Relaxed point defects in TbMgGa3 (I-4m2)

Each is one defect in a periodic cell, named by the atoms that it adds and removes. Nearby atoms may have rearranged, and its site needn't be the most stable one. Unless it was free, the lattice is the bulk crystal's, which may come from another functional.

One Tb vacancy (Ga30Mg10Tb9), relaxed in r2SCAN:
49
Lattice="-8.3309 4.1655 0 -6.2482 -6.2482 -5.67 -10.4136 -6.2482 5.67" pbc="T T T"
Ga -12.484 -4.163 -4.46
Ga -8.33 -4.186 -4.464
Mg -6.249 -4.191 -2.877
Mg -14.577 -4.132 -2.876
Mg -10.425 -8.336 -2.831
Ga -16.68 -6.237 -2.842
Ga -12.485 -6.237 -2.833
Ga -8.355 -6.248 -2.799
Mg -10.407 -4.17 -2.823
Ga -12.472 -2.084 -2.802
Ga -8.348 -2.089 -2.835
Mg -10.419 0.009 -2.838
Ga -14.586 -10.408 -1.22
Ga -18.749 -6.258 -1.208
Ga -10.402 -6.251 -1.184
Ga -14.583 -6.218 -1.224
Ga -14.575 -2.074 -1.211
Ga -10.414 -2.071 -1.199
Ga -6.235 -2.098 -1.233
Ga -10.394 2.093 -1.201
Tb -20.849 -8.339 0.02
Tb -16.655 -8.342 0.01
Tb -12.493 -8.336 -0.001
Tb -16.661 -4.177 0.017
Tb -12.498 -4.155 0.013
Tb -8.339 -4.162 0.002
Tb -12.508 0.005 0.019
Tb -8.328 0.014 -0.01
Tb -4.146 -0.003 -0.003
Ga -14.586 -10.441 1.198
Ga -18.745 -6.266 1.204
Ga -14.547 -6.259 1.196
Ga -10.415 -6.264 1.22
Ga -14.617 -2.084 1.2
Ga -10.421 -2.083 1.21
Ga -6.251 -2.068 1.184
Ga -10.422 2.095 1.215
Ga -14.557 -8.351 2.818
Mg -16.641 -6.258 2.821
Ga -18.746 -4.199 2.82
Ga -14.581 -4.166 2.846
Ga -10.417 -4.139 2.815
Mg -12.522 -2.081 2.82
Mg -8.323 -2.067 2.827
Ga -14.592 0.019 2.83
Mg -12.47 -6.247 2.865
Mg -16.689 -2.082 2.868
Ga -16.664 -4.167 4.455
Ga -12.487 -4.16 4.456

One Mg vacancy (Ga30Mg9Tb10), relaxed in r2SCAN:
49
Lattice="-8.3309 4.1655 0 -6.2482 -6.2482 -5.67 -10.4136 -6.2482 5.67" pbc="T T T"
Ga -12.444 -4.176 -4.47
Ga -7.872 -4.167 -4.234
Mg -10.459 -8.315 -2.872
Ga -12.5 -6.245 -2.86
Mg -10.324 -4.16 -2.889
Mg -10.508 -0.015 -2.89
Ga -16.67 -6.259 -2.827
Ga -8.366 -6.27 -2.838
Mg -14.547 -4.046 -2.793
Ga -12.464 -2.102 -2.824
Ga -8.362 -2.063 -2.826
Ga -6.244 -2.563 -1.457
Ga -14.582 -1.582 -1.466
Ga -18.774 -6.241 -1.241
Ga -14.568 -6.169 -1.232
Ga -10.443 -6.225 -1.2
Ga -10.405 -2.087 -1.187
Ga -10.394 2.061 -1.218
Ga -14.516 -10.41 -1.057
Tb -16.659 -8.275 -0.053
Tb -20.829 -8.351 -0.01
Tb -12.502 -8.292 0.006
Tb -16.713 -4.161 0.021
Tb -12.485 -4.154 0.021
Tb -8.337 -0.013 0.025
Tb -4.135 -0.032 0.023
Tb -8.376 -4.168 0.051
Tb -12.443 -0.012 0.054
Ga -14.59 -2.123 1.031
Ga -6.245 -2.061 1.033
Ga -18.806 -6.239 1.198
Ga -14.606 -6.238 1.205
Ga -10.416 -6.227 1.244
Ga -10.375 2.063 1.22
Ga -10.406 -2.113 1.261
Ga -15.044 -10.415 1.437
Ga -14.575 -0.004 2.727
Ga -14.551 -8.306 2.832
Ga -18.744 -4.156 2.83
Ga -14.591 -4.159 2.816
Mg -16.605 -2.054 2.847
Mg -12.561 -2.135 2.833
Mg -16.687 -6.359 2.867
Mg -12.515 -6.201 2.868
Mg -8.262 -2.109 2.854
Ga -10.407 -4.158 2.967
Ga -16.653 -4.239 4.432
Ga -12.533 -4.167 4.626
Tb -18.723 -2.133 5.618

One Ga vacancy (Ga29Mg10Tb10), relaxed in r2SCAN:
49
Lattice="-8.3309 4.1655 0 -6.2482 -6.2482 -5.67 -10.4136 -6.2482 5.67" pbc="T T T"
Tb -14.56 -2.072 -5.647
Ga -12.57 -4.157 -4.434
Ga -8.257 -4.168 -4.44
Ga -8.453 -6.245 -2.872
Mg -10.414 -4.163 -2.858
Ga -12.371 -2.075 -2.866
Mg -10.43 -8.323 -2.848
Ga -16.693 -6.247 -2.826
Ga -12.527 -6.218 -2.829
Ga -8.309 -2.1 -2.826
Mg -10.413 0.006 -2.837
Mg -6.247 -4.62 -2.56
Mg -14.567 -3.691 -2.546
Ga -14.603 -6.066 -1.274
Ga -6.238 -2.262 -1.268
Ga -14.542 -10.41 -1.213
Ga -18.791 -6.271 -1.237
Ga -10.449 -6.247 -1.188
Ga -10.368 -2.081 -1.184
Ga -10.401 2.091 -1.173
Tb -20.848 -8.328 0.021
Tb -16.674 -8.341 0.001
Tb -12.501 -8.321 0.014
Tb -8.315 0.007 0.022
Tb -4.152 -0.012 0.03
Tb -16.736 -4.199 0.059
Tb -12.446 -4.194 0.063
Tb -8.383 -4.141 0.066
Tb -12.43 0.025 0.069
Ga -14.583 -2.09 0.646
Ga -14.659 -10.416 1.241
Ga -18.748 -6.261 1.203
Ga -14.588 -6.306 1.16
Ga -10.396 -6.254 1.249
Ga -10.42 -2.087 1.25
Ga -6.245 -2.041 1.167
Ga -10.321 2.08 1.266
Ga -14.585 -4.166 2.706
Mg -16.505 -2.086 2.747
Mg -12.661 -2.089 2.721
Ga -14.587 -0.003 2.717
Ga -14.574 -8.354 2.835
Mg -12.522 -6.25 2.841
Mg -16.646 -6.293 2.858
Ga -18.721 -4.158 2.864
Ga -10.417 -4.16 2.872
Mg -8.307 -2.04 2.865
Ga -16.614 -4.173 4.455
Ga -12.535 -4.137 4.455
